Relaxed surfaces of OsB2 (P63/mmc)

Miller indices refer to the conventional cell with roughly a = 2.9 Å, c = 7.3 Å. A slab's termination, or an adsorbate's site, needn't be the most stable one. Unless it was free, the lattice is the bulk crystal's, which may come from another functional.

A (10-10) slab (16 B and 8 Os atoms), relaxed in r2SCAN:
24
Lattice="2.9306 0 0 0 7.2897 0 0 0 22.84" pbc="T T F"
B 1.465 4.02 7.268
B 1.465 6.915 7.268
Os 1.465 1.822 7.365
B 0 0.354 7.919
B 0 3.291 7.919
Os 0 5.467 8.065
B 0 4.022 9.719
B 0 6.912 9.719
Os 0 1.822 9.758
B 1.465 0.387 10.57
B 1.465 3.258 10.57
Os 1.465 5.467 10.59
Os 1.465 1.822 12.25
B 1.465 4.032 12.27
B 1.465 6.903 12.27
B 0 0.378 13.121
B 0 3.267 13.121
Os 0 5.467 13.082
Os 0 1.822 14.775
B 0 3.999 14.921
B 0 6.936 14.921
Os 1.465 5.467 15.475
B 1.465 0.375 15.572
B 1.465 3.27 15.572

A (10-10) slab with H added as an adsorbate (48 B, 1 H and 24 Os atoms), relaxed in r2SCAN with the first 36 atoms held:
73
Lattice="2.9306 7.2897 0 -8.7919 0 0 0 0 22.84" pbc="T T F"
B -4.396 4.02 6.018
B -1.465 4.02 6.018
B 1.465 4.02 6.018
B -4.396 6.915 6.018
B -1.465 6.915 6.018
B 1.465 6.915 6.018
Os -7.327 1.822 6.115
Os -4.396 1.822 6.115
Os -1.465 1.822 6.115
B -5.861 0.354 6.669
B -2.931 0.354 6.669
B 0 0.354 6.669
B -5.861 3.291 6.669
B -2.931 3.291 6.669
B 0 3.291 6.669
Os -5.861 5.467 6.815
Os -2.931 5.467 6.815
Os 0 5.467 6.815
Os -5.861 1.822 8.508
Os -2.931 1.822 8.508
Os 0 1.822 8.508
B -5.861 4.022 8.469
B -2.931 4.022 8.469
B 0 4.022 8.469
B -5.861 6.912 8.469
B -2.931 6.912 8.469
B 0 6.912 8.469
B -7.327 0.387 9.32
B -4.396 0.387 9.32
B -1.465 0.387 9.32
B -7.327 3.258 9.32
B -4.396 3.258 9.32
B -1.465 3.258 9.32
Os -4.396 5.467 9.34
Os -1.465 5.467 9.34
Os 1.465 5.467 9.34
Os -7.327 1.822 11.001
Os -4.398 1.82 11.001
Os -1.463 1.825 11.001
B -4.398 4.029 11.022
B -1.466 4.035 11.021
B 1.467 4.03 11.021
B -4.398 6.904 11.021
B -1.465 6.899 11.021
B 1.468 6.905 11.022
Os -5.861 5.467 11.836
Os -2.93 5.466 11.837
Os -0.001 5.468 11.837
B -5.862 0.374 11.865
B -2.93 0.377 11.868
B 0 0.377 11.871
B -5.862 3.267 11.871
B -2.931 3.267 11.868
B 0.001 3.27 11.865
Os -5.866 1.808 13.521
Os -2.931 1.822 13.527
Os 0.005 1.836 13.521
B -5.864 3.985 13.685
B -2.931 4.009 13.667
B 0.002 4.017 13.663
B -5.859 6.948 13.685
B -2.933 6.917 13.663
B 0 6.925 13.666
Os -4.407 5.464 14.226
Os 1.476 5.47 14.227
B -7.321 0.372 14.326
B -4.4 0.397 14.304
B -1.466 0.375 14.317
B -1.461 3.247 14.303
B -7.333 3.272 14.326
B -4.395 3.268 14.317
Os -1.466 5.467 14.302
H -1.468 5.466 15.929

A (10-10) slab with H added as an adsorbate (48 B, 1 H and 24 Os atoms), relaxed in r2SCAN with the first 36 atoms held:
73
Lattice="2.9306 7.2897 0 -8.7919 0 0 0 0 22.84" pbc="T T F"
B -4.396 4.02 6.018
B -1.465 4.02 6.018
B 1.465 4.02 6.018
B -4.396 6.915 6.018
B -1.465 6.915 6.018
B 1.465 6.915 6.018
Os -7.327 1.822 6.115
Os -4.396 1.822 6.115
Os -1.465 1.822 6.115
B -5.861 0.354 6.669
B -2.931 0.354 6.669
B 0 0.354 6.669
B -5.861 3.291 6.669
B -2.931 3.291 6.669
B 0 3.291 6.669
Os -5.861 5.467 6.815
Os -2.931 5.467 6.815
Os 0 5.467 6.815
Os -5.861 1.822 8.508
Os -2.931 1.822 8.508
Os 0 1.822 8.508
B -5.861 4.022 8.469
B -2.931 4.022 8.469
B 0 4.022 8.469
B -5.861 6.912 8.469
B -2.931 6.912 8.469
B 0 6.912 8.469
B -7.327 0.387 9.32
B -4.396 0.387 9.32
B -1.465 0.387 9.32
B -7.327 3.258 9.32
B -4.396 3.258 9.32
B -1.465 3.258 9.32
Os -4.396 5.467 9.34
Os -1.465 5.467 9.34
Os 1.465 5.467 9.34
Os -7.327 1.82 10.996
Os -4.4 1.819 10.995
Os -1.461 1.821 10.996
B -4.397 4.028 11.02
B -1.466 4.033 11.022
B 1.466 4.032 11.019
B -4.395 6.905 11.025
B -1.471 6.902 11.026
B 1.472 6.903 11.025
Os -5.854 5.468 11.835
Os -2.939 5.465 11.835
Os 0.001 5.468 11.831
B -5.868 0.373 11.885
B -2.931 0.376 11.864
B 0.007 0.374 11.886
B -5.865 3.264 11.859
B -2.928 3.263 11.861
B 0.003 3.269 11.864
Os -5.857 1.833 13.511
Os -2.927 1.82 13.51
Os -0.006 1.838 13.512
B -5.865 3.989 13.668
B -2.928 3.98 13.684
B 0.003 4.01 13.662
B 0.001 6.939 13.686
B -5.818 6.959 13.7
B -2.969 6.952 13.693
Os -4.397 5.409 14.247
Os -1.476 5.467 14.218
Os 1.479 5.469 14.22
B -4.412 0.38 14.298
B -1.446 0.386 14.298
B -4.398 3.237 14.316
B -7.331 3.253 14.306
B -1.457 3.268 14.313
B -7.326 0.406 14.58
H -7.316 0.5 15.768

A (10-10) slab with S added as an adsorbate (48 B, 24 Os and 1 S atoms), relaxed in r2SCAN with the first 36 atoms held:
73
Lattice="2.9306 7.2897 0 -8.7919 0 0 0 0 22.84" pbc="T T F"
B -4.396 4.02 6.018
B -1.465 4.02 6.018
B 1.465 4.02 6.018
B -4.396 6.915 6.018
B -1.465 6.915 6.018
B 1.465 6.915 6.018
Os -7.327 1.822 6.115
Os -4.396 1.822 6.115
Os -1.465 1.822 6.115
B -5.861 0.354 6.669
B -2.931 0.354 6.669
B 0 0.354 6.669
B -5.861 3.291 6.669
B -2.931 3.291 6.669
B 0 3.291 6.669
Os -5.861 5.467 6.815
Os -2.931 5.467 6.815
Os 0 5.467 6.815
Os -5.861 1.822 8.508
Os -2.931 1.822 8.508
Os 0 1.822 8.508
B -5.861 4.022 8.469
B -2.931 4.022 8.469
B 0 4.022 8.469
B -5.861 6.912 8.469
B -2.931 6.912 8.469
B 0 6.912 8.469
B -7.327 0.387 9.32
B -4.396 0.387 9.32
B -1.465 0.387 9.32
B -7.327 3.258 9.32
B -4.396 3.258 9.32
B -1.465 3.258 9.32
Os -4.396 5.467 9.34
Os -1.465 5.467 9.34
Os 1.465 5.467 9.34
Os -7.328 1.821 10.999
Os -4.396 1.822 11.002
Os -1.464 1.823 11.001
B -4.397 4.025 11.02
B -1.467 4.033 11.022
B 1.467 4.029 11.021
B -4.395 6.907 11.015
B -1.469 6.905 11.024
B 1.468 6.904 11.022
Os -5.85 5.463 11.839
Os -2.944 5.466 11.841
Os 0 5.468 11.83
B -5.867 0.382 11.878
B -2.932 0.378 11.868
B 0.007 0.376 11.868
B -5.865 3.262 11.875
B -2.932 3.267 11.868
B 0.004 3.268 11.867
Os -5.861 1.828 13.545
Os -2.93 1.831 13.517
Os -0.002 1.82 13.526
B -5.83 6.932 13.596
B -2.959 6.934 13.603
B -5.859 4.002 13.667
B -2.937 3.998 13.681
B 0.003 3.992 13.67
B 0 6.953 13.696
Os -1.454 5.464 14.206
Os 1.456 5.464 14.208
B -4.417 0.374 14.298
B -1.438 0.372 14.292
B -7.328 3.261 14.323
B -1.463 3.259 14.31
Os -4.397 5.444 14.274
B -4.399 3.263 14.363
B -7.332 0.419 14.581
S -4.407 6.84 16.185

A (10-10) slab with S added as an adsorbate (48 B, 24 Os and 1 S atoms), relaxed in r2SCAN with the first 36 atoms held:
73
Lattice="2.9306 7.2897 0 -8.7919 0 0 0 0 22.84" pbc="T T F"
B -4.396 4.02 6.018
B -1.465 4.02 6.018
B 1.465 4.02 6.018
B -4.396 6.915 6.018
B -1.465 6.915 6.018
B 1.465 6.915 6.018
Os -7.327 1.822 6.115
Os -4.396 1.822 6.115
Os -1.465 1.822 6.115
B -5.861 0.354 6.669
B -2.931 0.354 6.669
B 0 0.354 6.669
B -5.861 3.291 6.669
B -2.931 3.291 6.669
B 0 3.291 6.669
Os -5.861 5.467 6.815
Os -2.931 5.467 6.815
Os 0 5.467 6.815
Os -5.861 1.822 8.508
Os -2.931 1.822 8.508
Os 0 1.822 8.508
B -5.861 4.022 8.469
B -2.931 4.022 8.469
B 0 4.022 8.469
B -5.861 6.912 8.469
B -2.931 6.912 8.469
B 0 6.912 8.469
B -7.327 0.387 9.32
B -4.396 0.387 9.32
B -1.465 0.387 9.32
B -7.327 3.258 9.32
B -4.396 3.258 9.32
B -1.465 3.258 9.32
Os -4.396 5.467 9.34
Os -1.465 5.467 9.34
Os 1.465 5.467 9.34
Os -7.324 1.824 11.001
Os -4.402 1.821 10.983
Os -1.459 1.823 11.003
B -4.399 4.032 11.021
B -1.467 4.033 11.023
B 1.468 4.034 11.023
B -4.396 6.904 11.021
B -1.466 6.899 11.02
B 1.465 6.903 11.024
Os -5.861 5.474 11.841
Os -2.937 5.47 11.836
Os 0.002 5.459 11.843
B -5.86 0.369 11.861
B -2.932 0.375 11.867
B -0.002 0.38 11.88
B -5.857 3.282 11.862
B -2.933 3.265 11.866
B -0.001 3.262 11.878
Os -5.794 1.823 13.458
Os -2.918 1.823 13.533
Os -0.025 1.823 13.525
B -2.948 4.01 13.636
B 0.021 4.018 13.645
B -5.839 6.914 13.638
B -5.88 3.972 13.736
B -0.015 6.929 13.656
B -2.954 6.954 13.704
Os -1.48 5.464 14.223
B -1.483 0.331 14.293
B -4.396 0.373 14.303
B -4.39 3.263 14.304
B -1.488 3.314 14.291
Os -4.403 5.471 14.27
Os 1.47 5.468 14.257
B -7.305 0.471 14.495
B -7.301 3.174 14.506
S -7.886 1.818 15.761
